Relaxed structures: amorphous Al61Mg17B14Si8 oxide

A learned potential made each cell by melting and quenching, and DFT then relaxed it at 0 K.

A cell of the glass, with its volume free (Al24B6Mg7O58Si3), relaxed in r2SCAN+rVV10:
98
Lattice="10.184 0 0 0 10.184 0 0 0 10.184" pbc="T T T"
Al 7.511 3.835 0.043
Al 3.141 9.156 0.048
O 9.778 6.583 0.342
Si 3.442 6.448 0.486
Al 0.238 8.237 0.519
O 5.782 0.661 0.645
Al 5.925 7.289 0.796
O 5.993 3.391 0.869
O 8.876 4.176 1.098
O 3.526 2.149 1.206
Si 5.177 2.031 1.266
O 4.735 5.89 1.267
O 2.289 7.069 1.463
Al 0.067 3.051 1.648
O 7.156 6.214 1.588
Al 8.835 5.826 1.703
O 7.981 10.172 1.65
O 2.937 9.602 1.784
O 0.805 1.325 1.854
O 5.687 8.562 1.991
O 0.134 8.836 2.125
Al 6.322 0.057 2.311
Al 2.514 1.085 2.287
Al 9.518 0.332 2.547
Mg 5.966 4.838 2.521
O 1.024 4.077 2.66
O 5.572 1.685 2.827
O 8.936 2.176 2.804
Al 2.43 8.206 2.916
O 9.476 6.216 3.277
O 7.597 4.082 3.57
Al 5.501 8.143 3.646
B 8.201 2.872 3.759
Al 0.711 5.249 3.845
O 2.953 1.181 4.021
O 4.614 5.205 4.049
O 3.87 7.848 3.988
Mg 10.175 8.042 3.961
O 1.754 6.659 4.095
O 1.561 9.233 4.147
O 6.134 9.762 4.108
O 8.957 9.807 4.153
O 6.801 7.29 4.373
Mg 4.932 1.29 4.633
Mg 8.097 5.803 4.76
Al 3.34 6.415 4.911
Al 7.653 8.777 4.856
Si 1.854 0.392 5.028
B 4.246 4.283 4.998
O 8.179 2.268 5.053
O 0.524 1.251 5.272
O 4.9 3.157 5.357
O 0.079 4.814 5.445
O 9.015 7.6 5.524
O 3.118 4.737 5.693
Al 9.126 0.627 5.79
O 7.424 4.837 6.287
O 7.58 9.762 6.278
O 2.546 10.155 6.398
Al 8.146 3.27 6.536
O 5.137 1.044 6.662
O 3.713 6.889 6.734
B 0.376 4.635 6.753
B 9.545 7.947 6.767
O 10.037 9.269 6.884
Al 4.985 2.845 7.157
B 4.847 7.606 7.212
Al 6.216 9.968 7.282
O 8.799 1.606 7.381
O 6.045 7.006 7.393
O 4.797 8.952 7.403
O 9.66 3.835 7.488
O 1.405 5.097 7.521
Al 3.594 0.612 7.569
Al 3.195 5.257 7.554
Al 6.427 5.327 7.619
O 6.768 2.731 7.688
O 4.852 4.566 7.714
O 9.581 7.094 7.786
O 3.429 2.426 7.876
B 7.646 1.738 8.337
Al 0.451 9.684 8.512
O 7.054 0.486 8.665
O 0.904 1.154 8.664
Al 9.974 2.481 8.704
O 7.337 5.188 9.117
Mg 8.271 6.951 9.148
O 3.459 0.33 9.27
O 2.84 5.578 9.438
O 8.298 2.371 9.503
Mg 0.851 5.271 9.485
Mg 2.459 2.103 9.569
O 1.535 8.67 9.555
O 9.316 9.305 9.684
O 6.953 8.168 9.852
O 0.758 3.318 10.018
O 4.223 7.768 10.022
Al 7.606 9.769 10.128

A cell of the glass, with its volume free (Al25B5Mg7O58Si3), relaxed in r2SCAN+rVV10:
98
Lattice="10.4086 0 0 0 10.4086 0 0 0 10.4086" pbc="T T T"
Al 9.904 8.932 0.067
O 5.442 10.333 0.102
O 7.441 1.487 0.209
O 3.753 1.928 0.235
Al 5.702 1.683 0.43
O 10.379 7.273 0.437
Al 1.533 6.459 0.551
O 8.238 8.428 0.555
O 7.312 4.365 0.964
Al 2.489 9.17 1.002
O 5.372 7.934 1.238
Al 8.611 2.022 1.385
O 2.677 7.484 1.424
O 0.751 9.512 1.358
Mg 1.081 3.317 1.743
B 8.419 4.603 1.725
B 0.477 0.382 1.807
O 1.424 1.336 1.843
O 1.207 5.266 1.835
Al 9.098 7.39 1.768
Al 5.331 9.676 1.784
Al 3.323 1.458 1.895
O 4.11 5.21 1.9
O 9.328 3.576 1.955
Al 4.234 6.923 2.048
O 9.558 0.601 2.097
O 3.55 10.048 2.103
O 5.18 1.54 2.199
O 8.611 5.833 2.313
O 2.947 3.002 2.748
O 7.589 1.626 2.855
B 0.672 5.766 2.983
O 0.418 7.145 2.995
Si 3.916 4.225 3.143
O 6.535 9.525 3.058
O 8.937 8.566 3.264
Al 8.117 10.345 3.261
Al 6.076 2.081 3.683
O 5.423 3.829 3.675
O 4.607 7.198 3.765
O 0.343 5 4.02
Mg 6.508 7.729 4.095
Si 10.305 8.215 4.152
O 3.208 4.886 4.504
O 0.875 9.428 4.456
O 7.146 5.917 4.694
Mg 9.034 5.576 4.829
O 8.368 0.224 5
O 7.299 2.863 5.011
Al 3.662 6.504 5.04
O 5.057 1.668 5.136
O 0.846 2.366 5.104
Al 6.418 4.43 5.052
Mg 1.459 4.166 5.311
O 2.244 7.427 5.334
Mg 9.198 2.053 5.442
O 9.93 7.272 5.453
Al 2.186 9.235 5.724
O 2.431 0.662 5.859
B 1.204 1.32 5.889
O 6.583 8.432 5.914
O 9.245 4.216 6.179
O 3.96 9.257 6.183
Al 4.303 0.621 6.337
Al 7.458 9.884 6.32
Al 6.495 2.266 6.514
Al 0.984 7 6.51
O 4.54 6.467 6.608
O 0.217 0.884 6.739
O 5.79 3.989 6.708
O 1.365 5.353 6.899
Al 5.165 8.15 6.88
O 6.206 0.577 6.964
O 1.083 8.662 7.149
O 8.153 2.296 7.488
O 8.552 9.703 7.632
Si 8.965 3.742 7.672
Al 10.296 9.842 7.664
Al 4.843 5.116 7.764
O 3.998 1.051 8.1
O 3.424 4.006 8.174
O 0.109 3.457 8.284
Al 1.738 4.64 8.529
O 5.291 8.62 8.53
O 8.199 4.615 8.751
Mg 8.456 0.915 9.038
Al 3.968 2.56 9.056
O 5.771 5.773 9.13
Al 4.306 9.961 9.181
O 1.97 6.089 9.38
O 10.197 10.163 9.367
O 5.67 3.009 9.484
B 0.268 2.95 9.617
Al 6.756 4.421 9.727
O 2.791 9.457 9.774
Mg 6.338 7.749 9.967
O 1.431 3.47 10.098
O 9.753 2.206 10.205

A cell of the glass, with its volume free (Al24B6Mg7O58Si3), relaxed in r2SCAN+rVV10:
98
Lattice="10.354 0 0 0 10.354 0 0 0 10.354" pbc="T T T"
Mg 7.947 3.817 0.027
Al 8.293 6.976 0.231
O 1.377 6.088 0.321
Al 3.662 8.735 0.311
Mg 10.016 9.863 0.3
O 4.422 6.986 0.494
Al 6.792 9.688 0.483
Al 0.163 4.882 0.593
O 9.824 7.997 0.742
O 8.29 0.018 1.025
O 4.996 1.756 1.17
Al 1.301 2.206 1.244
O 9.037 5.572 1.222
Mg 3.087 5.723 1.295
O 5.307 9.17 1.306
O 0.851 0.548 1.428
O 8.409 2.719 1.615
O 2.485 8.853 1.646
O 4.03 4.173 1.689
O 0.348 3.58 1.793
O 7.17 6.896 1.832
Mg 1.025 7.514 1.793
Al 5.536 7.474 1.79
Si 4.14 2.688 2.143
O 2.694 1.903 2.278
Al 8.423 0.986 2.501
Al 2.31 0.028 2.582
B 9.384 3.198 2.588
Al 8.173 5.747 2.792
O 1.879 6.136 2.91
O 4.723 6.822 3.163
O 6.937 0.792 3.316
O 9.706 2.013 3.35
O 8.912 4.258 3.436
O 3.891 10.227 3.613
O 9.338 10.05 3.704
O 4.694 2.492 3.762
Al 5.394 0.73 3.865
O 1.613 0.081 4.263
Si 2.255 5.751 4.413
O 7.786 6.174 4.441
B 4.465 7.147 4.421
Al 0.13 1.002 4.581
O 3.006 4.316 4.582
B 8.931 9.668 4.947
O 3.285 6.871 5.055
Si 3.945 3.145 5.155
O 5.397 7.793 5.235
Al 3.136 0.123 5.277
O 0.947 5.787 5.343
O 7.912 8.901 5.28
Mg 8.619 4.547 5.382
Al 7.151 7.397 5.442
O 5.164 0.433 5.613
O 2.976 1.922 5.746
O 0.563 2.305 5.705
O 9.748 10.29 5.931
O 5.019 3.54 6.233
B 1.632 2.111 6.557
B 6.054 0.272 6.652
B 0.557 5.862 6.66
O 3.237 9.36 6.731
Al 4.712 8.354 6.817
O 9.658 5.401 6.87
O 6.817 1.342 7.039
O 7.442 4.301 6.971
O 7.267 7.034 7.144
O 6.061 9.403 7.309
O 1.54 0.854 7.374
Al 6.232 3.095 7.485
O 1.751 3.261 7.531
O 1.35 6.413 7.644
Al 10.125 0.175 7.671
O 4.522 6.981 7.812
Al 8.2 5.63 7.979
Al 7.703 8.364 8.253
O 8.516 9.906 8.293
Al 2.932 6.536 8.404
Al 2.385 9.791 8.357
O 9.567 1.688 8.501
O 4.478 2.457 8.632
Al 7.734 1.175 8.664
Al 0.363 2.982 8.704
Al 3.037 3.401 8.813
O 9.034 7.088 8.833
O 0.651 9.503 8.849
O 7.075 2.775 9.057
O 3.515 5.038 9.123
O 2.63 8.085 9.239
Mg 5.377 6.045 9.341
Mg 0.532 7.507 9.311
O 9.798 4.233 9.471
O 6.345 0.42 9.573
O 7.232 5.523 9.588
O 3.588 10.315 9.652
Al 4.848 1.248 9.848
O 7.06 8.195 9.913
O 1.73 2.779 9.96

A cell of the glass, with its volume free (Al25B5Mg7O60Si4), relaxed in r2SCAN+rVV10:
101
Lattice="10.4281 0 0 0 10.4281 0 0 0 10.4281" pbc="T T T"
O 3.017 5.696 0.008
O 6.936 5.909 0.298
O 2.841 9.888 0.335
Al 5.056 5.763 0.373
Al 10.334 7.905 0.473
O 9.148 3.112 0.615
O 7.184 8.378 0.608
Mg 7.252 4.007 0.689
Si 6.463 9.833 0.697
Al 0.486 2.999 0.846
B 0.425 10.294 0.815
O 7.707 0.389 0.914
O 0.565 1.19 0.964
O 5.122 4.152 0.951
O 4.152 1.78 1.273
Al 3.736 0.158 1.6
O 9.48 6.901 1.674
O 0.548 9.234 1.742
O 4.85 6.915 1.789
Mg 7.41 6.935 1.999
O 5.402 9.902 2.042
O 0.587 4.279 2.057
Al 4.609 3.135 2.266
O 7.971 4.856 2.475
Al 9.746 5.395 2.53
O 2.411 7.448 2.902
Si 3.954 7.034 3.144
Al 1.615 9.002 3.131
O 2.835 10.369 3.089
O 6.073 3.139 3.232
O 3.34 3.399 3.447
O 7.049 8.273 3.408
Si 7.469 3.768 3.651
Al 5.703 9.429 3.731
Mg 1.392 4.031 3.831
O 8.587 2.656 3.861
O 4.369 5.78 4.09
O 0.92 2.156 4.177
O 10.081 5.498 4.246
O 4.426 8.26 4.267
Al 2.027 0.846 4.398
O 0.918 9.832 4.538
B 7.764 8.371 4.595
O 8.627 9.365 4.826
Al 3.778 4.282 4.898
Al 9.829 2.293 4.984
O 7.455 4.758 4.959
O 5.922 10.387 5.116
Mg 5.967 5.883 5.469
O 2.21 4.398 5.629
Al 9.055 5.141 5.626
O 7.358 7.489 5.577
O 2.97 0.913 5.859
O 2.117 7.703 5.887
Al 10.128 9.711 5.856
Al 3.781 8.023 6.001
O 9.423 1.019 6.06
O 4.982 4.199 6.128
Mg 7.567 0.316 6.167
O 9.937 3.694 6.152
O 10.21 7.92 6.296
B 0.979 7.26 6.449
Mg 4.757 0.503 6.661
O 4.623 6.636 6.7
Al 8.286 7.753 7.088
Al 1.357 4.217 7.17
O 8.719 6.002 7.152
O 0.943 6.133 7.284
Al 2.022 1.005 7.358
O 4.358 9.038 7.392
O 0.823 10.129 7.412
O 6.389 1.166 7.49
O 1.095 2.447 7.513
O 8.656 9.443 7.497
O 7.865 3.318 7.729
Al 9.623 2.846 7.826
Al 4.526 4.706 7.751
Al 5.063 7.459 8.208
Si 6.587 2.529 8.326
O 6.839 7.68 8.26
O 2.789 4.532 8.369
Al 9.975 5.918 8.395
O 3.363 0.829 8.494
O 5.079 3.19 8.499
Al 9.868 10.227 8.494
O 10.411 4.283 8.67
O 9.351 1.407 8.924
O 5.126 5.832 8.996
Al 3.766 9.686 9.29
O 3.605 7.805 9.394
O 9.289 7.159 9.454
Mg 3.893 2.254 9.826
B 2.538 4.54 9.753
Al 7.547 7.226 9.777
O 6.901 2.402 9.935
O 5.43 9.972 9.898
B 2.626 7.011 9.98
O 1.345 7.296 10.114
O 10.229 9.629 10.128
Al 8.424 1.66 10.422
O 2.084 3.421 10.363

A cell of the glass, with its volume free (Al24B6Mg6O57Si3), relaxed in r2SCAN+rVV10:
96
Lattice="10.2661 0 0 0 10.2661 0 0 0 10.2661" pbc="T T T"
Mg 2.456 2.425 0.026
O 8.725 0.067 0.228
Al 2.349 9.802 0.305
Al 5.053 0.893 0.408
Al 9.832 3.871 0.373
O 1.299 4.259 0.406
O 1.124 0.753 0.628
Mg 5.843 3.687 0.743
O 2.752 6.114 0.937
O 7.638 8.031 1.035
Al 5.889 8.655 1.027
B 1.733 5.277 1.243
O 4.161 2.739 1.304
Al 9.975 0.178 1.458
O 9.841 8.586 1.665
O 4.921 10.023 1.801
O 2.437 9.011 1.914
O 9.433 3.575 2.151
O 6.918 4.384 2.201
B 8.437 8.181 2.242
O 1.806 2.96 2.547
O 1.084 5.537 2.466
O 5.511 7.561 2.522
Mg 1.122 7.59 2.569
O 7.344 1.811 2.736
Si 3.426 2.816 2.77
Si 7.921 3.298 2.832
O 7.893 9.285 3.045
Al 3.541 9.906 2.999
O 9.828 0.814 3.078
Mg 6.705 6.039 3.229
O 8.424 7.11 3.21
O 3.471 1.349 3.435
Al 0.567 4.035 3.399
Al 8.164 0.61 3.706
O 3.937 4.013 3.683
B 5.331 8.134 3.741
Mg 1.306 1.36 3.827
O 4.393 8.966 4.202
O 8.192 3.447 4.437
O 2.117 9.951 4.49
O 0.838 7.664 4.607
Al 7.916 8.355 4.637
O 6.231 7.694 4.736
O 0.697 2.907 4.809
O 9.85 5.105 4.782
O 5.935 5.2 4.881
Al 4.192 4.793 5.196
O 7.467 10.177 5.238
B 8.802 4.325 5.288
Si 1.147 9.074 5.42
Al 10.026 6.652 5.655
O 10.027 9.843 5.704
O 3.793 6.528 5.792
O 8.597 7.512 5.973
O 2.584 4.395 6.097
Al 5.251 7.449 6.235
Mg 3.567 10.166 6.196
Al 1.409 2.963 6.409
O 8.262 4.545 6.513
Al 6.571 4.915 6.463
O 5.198 1.271 6.642
O 2.654 1.716 6.568
Al 6.41 0.068 6.672
O 1.946 8.879 6.845
O 5.031 4.008 6.907
Al 2.462 5.965 6.866
O 5.214 9.029 6.886
O 0.846 6.602 7.103
Al 9.39 0.11 7.261
O 10.116 1.689 7.323
Al 4.095 2.393 7.277
O 6.073 6.374 7.387
O 7.711 0.413 7.845
O 0.751 3.676 7.921
B 10.163 2.674 8.289
Al 0.944 8.041 8.276
O 3.32 6.006 8.435
Al 4.413 4.611 8.536
O 9.888 9.19 8.478
O 3.632 3.113 8.82
Al 6.317 6.603 9.142
O 7.998 7.137 9.065
O 9.521 2.575 9.502
B 9.052 6.314 9.534
O 2.257 8.362 9.493
Al 7.422 0.789 9.579
O 5.726 4.999 9.595
O 10.205 7.066 9.675
O 3.493 0.67 9.92
Al 3.379 7.051 9.898
O 8.803 5.113 10.03
Al 8.965 8.557 10.021
O 6.172 9.864 9.967
O 6.349 2.058 10.138
O 5.083 7.513 10.071

A cell of the glass, with its volume free (Al24B6Mg7O58Si3), relaxed in r2SCAN+rVV10:
98
Lattice="10.2533 0 0 0 10.2533 0 0 0 10.2533" pbc="T T T"
Al 0.633 7.029 0.23
Al 4.896 2.307 0.546
O 6.153 1.105 0.644
Al 4.26 5.251 0.753
O 8.578 2.837 0.949
Mg 8.03 0.821 1.145
Al 2.022 1.398 1.233
Al 4.982 10.029 1.246
O 5.238 3.852 1.271
O 2.663 5.427 1.327
O 3.773 1.227 1.36
Al 7.135 3.992 1.406
Al 6.684 7.169 1.407
O 1.963 7.932 1.399
O 0.691 0.397 1.607
O 7.71 5.647 1.649
O 4.926 6.674 1.612
O 1.426 2.959 1.742
O 6.405 8.969 1.678
O 10.213 7.097 2.098
Al 9.899 3.002 2.199
Al 3.563 7.663 2.26
B 0.973 7.971 2.391
Al 1.759 4.539 2.48
O 10.216 4.673 2.72
O 4.079 9.377 2.732
O 8.559 10.006 2.67
O 7.185 3.267 3.046
Al 8.974 6.037 2.96
Al 10.183 0.054 3.193
O 7.542 7.343 3.298
Al 7.256 9.075 3.256
O 9.901 1.896 3.545
O 1.023 8.773 3.465
O 3.153 7.016 3.836
O 4.967 1.975 3.86
Al 4.694 0.262 4.046
O 2.756 4.484 3.996
Si 6.071 3.121 4.202
O 5.494 4.646 4.469
O 6.217 9.738 4.471
O 2.229 1.639 4.685
O 8.87 5.645 4.747
Al 4.015 5.682 4.691
Mg 2.481 8.578 4.799
Mg 6.998 6.343 5.029
O 10.164 10.232 5.027
Al 0.457 1.689 5.12
Al 2.407 3.33 5.232
O 5.113 6.958 5.494
O 3.816 9.958 5.493
O 6.706 2.57 5.639
O 0.638 3.461 5.551
Al 9.651 4.649 5.949
Mg 5.573 8.868 6.146
Al 2.883 1.01 6.338
O 7.3 7.85 6.342
O 3.334 2.749 6.648
O 3.573 5.24 6.584
O 1.774 8.451 6.618
B 7.482 2.826 6.707
B 8.409 8.443 6.711
Al 0.249 9.634 6.682
O 1.073 1.052 6.824
O 8.392 3.817 6.821
O 9.666 7.885 6.769
O 8.548 9.82 7.015
Al 4.861 6.315 7.109
O 0.355 5.432 7.323
Al 0.859 7.141 7.451
O 6.279 5.39 7.603
O 7.403 2.033 7.883
O 3.405 0.432 7.99
Al 3.611 3.95 7.961
O 4.518 7.802 7.965
Al 7.58 0.348 8.253
O 6.183 9.613 8.269
Mg 2.736 8.843 8.573
O 0.471 9.662 8.604
Mg 0.533 1.381 8.675
O 10.185 3.155 8.714
Si 0.683 4.578 8.806
B 3.275 1.399 8.94
O 2.227 4.292 8.879
B 6.069 5 8.883
O 1.639 7.264 9
O 4.216 2.437 9.123
Mg 8.375 3.332 9.124
O 4.659 5.093 9.21
Si 5.496 8.426 9.152
B 9.714 9.386 9.518
O 8.759 0.232 9.606
O 2.143 1.402 9.701
O 6.922 4.372 9.722
O 6.476 7.368 9.844
O 0.026 5.434 9.993
O 4.335 9.072 10.13
O 9.586 8.252 10.168
